Relaxed surfaces of Au2ZrHf (P4mm)

Miller indices refer to the conventional cell with roughly a = 3.5 Å, c = 6.3 Å. A slab's termination, or an adsorbate's site, needn't be the most stable one. Unless it was free, the lattice is the bulk crystal's, which may come from another functional.

A (001) slab (4 Au, 2 Hf and 2 Zr atoms), relaxed in RPBE with the first 4 atoms held:
8
Lattice="3.5604 0 0 0 3.5604 0 0 0 26.2019" pbc="T T F"
Au 0 0 6.219
Zr 1.78 1.78 7.672
Hf 0 0 9.607
Au 1.78 1.78 11.02
Au 0 0 12.665
Zr 1.78 1.78 14.129
Hf 0 0 16.055
Au 1.78 1.78 17.474

A (001) slab with H added as an adsorbate (16 Au, 1 H, 8 Hf and 8 Zr atoms), relaxed in RPBE with the first 16 atoms held:
33
Lattice="7.1208 0 0 0 7.1208 0 0 0 26.2019" pbc="T T F"
Au 1.78 1.78 6.228
Au 5.341 1.78 6.228
Au 1.78 5.341 6.228
Au 5.341 5.341 6.228
Hf 0 0 7.644
Hf 3.56 0 7.644
Hf 0 3.56 7.644
Hf 3.56 3.56 7.644
Zr 1.78 1.78 9.573
Zr 5.341 1.78 9.573
Zr 1.78 5.341 9.573
Zr 5.341 5.341 9.573
Au 0 0 11.02
Au 3.56 0 11.02
Au 0 3.56 11.02
Au 3.56 3.56 11.02
Au 1.78 1.783 12.669
Au 5.341 1.794 12.669
Au 1.78 5.337 12.663
Au 5.341 5.326 12.679
Hf 0.004 0.005 14.074
Hf 3.556 0.005 14.074
Hf 0.017 3.555 14.106
Hf 3.543 3.555 14.106
Zr 5.341 1.778 16
Zr 5.341 5.34 15.999
Zr 1.78 5.378 16.016
Zr 1.78 1.768 16.077
Au 3.588 3.576 17.447
Au 7.093 3.576 17.447
Au 3.601 7.085 17.496
Au 7.08 7.085 17.496
H 1.78 2.967 17.97

A (001) slab with H added as an adsorbate (16 Au, 1 H, 8 Hf and 8 Zr atoms), relaxed in RPBE with the first 16 atoms held:
33
Lattice="7.1208 0 0 0 7.1208 0 0 0 26.2019" pbc="T T F"
Au 0 0 6.219
Au 3.56 0 6.219
Au 0 3.56 6.219
Au 3.56 3.56 6.219
Zr 1.78 1.78 7.672
Zr 5.341 1.78 7.672
Zr 1.78 5.341 7.672
Zr 5.341 5.341 7.672
Hf 0 0 9.607
Hf 3.56 0 9.607
Hf 0 3.56 9.607
Hf 3.56 3.56 9.607
Au 1.78 1.78 11.02
Au 5.341 1.78 11.02
Au 1.78 5.341 11.02
Au 5.341 5.341 11.02
Au 0 3.565 12.659
Au 3.56 3.578 12.679
Au 0 7.116 12.664
Au 3.56 7.109 12.664
Zr 1.776 1.774 14.108
Zr 5.345 1.774 14.108
Zr 1.763 5.35 14.141
Zr 5.357 5.35 14.141
Hf 3.56 0.008 16.031
Hf 0 3.515 16.034
Hf 3.56 3.571 16.028
Hf 0 0.023 16.116
Au 1.799 5.318 17.443
Au 5.322 5.318 17.443
Au 1.821 1.828 17.492
Au 5.3 1.828 17.492
H 0 6.061 17.996

A (001) slab with H added as an adsorbate (16 Au, 1 H, 8 Hf and 8 Zr atoms), relaxed in RPBE with the first 16 atoms held:
33
Lattice="7.1208 0 0 0 7.1208 0 0 0 26.2019" pbc="T T F"
Au 1.78 1.78 6.228
Au 5.341 1.78 6.228
Au 1.78 5.341 6.228
Au 5.341 5.341 6.228
Hf 0 0 7.644
Hf 3.56 0 7.644
Hf 0 3.56 7.644
Hf 3.56 3.56 7.644
Zr 1.78 1.78 9.573
Zr 5.341 1.78 9.573
Zr 1.78 5.341 9.573
Zr 5.341 5.341 9.573
Au 0 0 11.02
Au 3.56 0 11.02
Au 0 3.56 11.02
Au 3.56 3.56 11.02
Au 1.775 1.78 12.659
Au 5.345 1.78 12.659
Au 1.779 5.341 12.673
Au 5.342 5.341 12.673
Hf 0 0.013 14.093
Hf 3.56 0.022 14.082
Hf 0 3.547 14.093
Hf 3.56 3.539 14.082
Zr 1.797 5.341 15.977
Zr 5.324 5.341 15.977
Zr 1.755 1.78 16.07
Zr 5.366 1.78 16.07
Au 3.56 3.573 17.479
Au 0 3.701 17.472
Au 0 6.98 17.472
Au 3.56 7.108 17.479
H 0 1.78 17.778

A (001) slab with H added as an adsorbate (16 Au, 1 H, 8 Hf and 8 Zr atoms), relaxed in RPBE with the first 16 atoms held:
33
Lattice="7.1208 0 0 0 7.1208 0 0 0 26.2019" pbc="T T F"
Au 0 0 6.219
Au 3.56 0 6.219
Au 0 3.56 6.219
Au 3.56 3.56 6.219
Zr 1.78 1.78 7.672
Zr 5.341 1.78 7.672
Zr 1.78 5.341 7.672
Zr 5.341 5.341 7.672
Hf 0 0 9.607
Hf 3.56 0 9.607
Hf 0 3.56 9.607
Hf 3.56 3.56 9.607
Au 1.78 1.78 11.02
Au 5.341 1.78 11.02
Au 1.78 5.341 11.02
Au 5.341 5.341 11.02
Au 0 0 12.673
Au 3.56 0 12.659
Au 0 3.56 12.659
Au 3.56 3.56 12.677
Zr 1.774 1.774 14.124
Zr 5.347 1.774 14.124
Zr 1.774 5.347 14.124
Zr 5.347 5.347 14.124
Hf 3.56 0 16.034
Hf 0 3.56 16.034
Hf 0 0 16.111
Hf 3.56 3.56 16.055
Au 1.821 1.821 17.496
Au 5.299 1.821 17.496
Au 1.821 5.299 17.496
Au 5.299 5.299 17.496
H 0 0 18.096

A (001) slab with OH added as an adsorbate (16 Au, 1 H, 8 Hf, 1 O and 8 Zr atoms), relaxed in RPBE with the first 16 atoms held:
34
Lattice="7.1208 0 0 0 7.1208 0 0 0 26.2019" pbc="T T F"
Au 0 0 6.219
Au 3.56 0 6.219
Au 0 3.56 6.219
Au 3.56 3.56 6.219
Zr 1.78 1.78 7.672
Zr 5.341 1.78 7.672
Zr 1.78 5.341 7.672
Zr 5.341 5.341 7.672
Hf 0 0 9.607
Hf 3.56 0 9.607
Hf 0 3.56 9.607
Hf 3.56 3.56 9.607
Au 1.78 1.78 11.02
Au 5.341 1.78 11.02
Au 1.78 5.341 11.02
Au 5.341 5.341 11.02
Au 0 0.006 12.647
Au 3.56 0.009 12.66
Au 0 3.555 12.66
Au 3.56 3.551 12.688
Zr 1.745 1.747 14.138
Zr 5.375 1.747 14.138
Zr 1.749 5.374 14.112
Zr 5.372 5.374 14.112
Hf 3.56 3.569 15.904
Hf 0 3.585 16.015
Hf 3.56 7.108 16.011
Hf 0 7.083 16.284
Au 1.966 1.957 17.454
Au 5.155 1.957 17.454
Au 1.949 5.168 17.479
Au 5.172 5.168 17.479
O 0 0.254 18.311
H 0 6.875 19.14

A (001) slab with OH added as an adsorbate (16 Au, 1 H, 8 Hf, 1 O and 8 Zr atoms), relaxed in RPBE with the first 16 atoms held:
34
Lattice="7.1208 0 0 0 7.1208 0 0 0 26.2019" pbc="T T F"
Au 1.78 1.78 6.228
Au 5.341 1.78 6.228
Au 1.78 5.341 6.228
Au 5.341 5.341 6.228
Hf 0 0 7.644
Hf 3.56 0 7.644
Hf 0 3.56 7.644
Hf 3.56 3.56 7.644
Zr 1.78 1.78 9.573
Zr 5.341 1.78 9.573
Zr 1.78 5.341 9.573
Zr 5.341 5.341 9.573
Au 0 0 11.02
Au 3.56 0 11.02
Au 0 3.56 11.02
Au 3.56 3.56 11.02
Au 1.781 1.787 12.653
Au 5.341 1.789 12.662
Au 1.78 5.336 12.664
Au 5.341 5.335 12.687
Hf 0.031 0.034 14.078
Hf 3.53 0.034 14.078
Hf 0.033 3.53 14.099
Hf 3.528 3.531 14.1
Zr 5.341 5.353 15.905
Zr 5.34 1.774 15.988
Zr 1.78 5.364 15.993
Zr 1.781 1.754 16.245
Au 3.736 3.729 17.456
Au 6.947 3.727 17.455
Au 3.716 6.966 17.48
Au 6.966 6.967 17.479
O 1.78 2.074 18.308
H 1.773 1.567 19.133
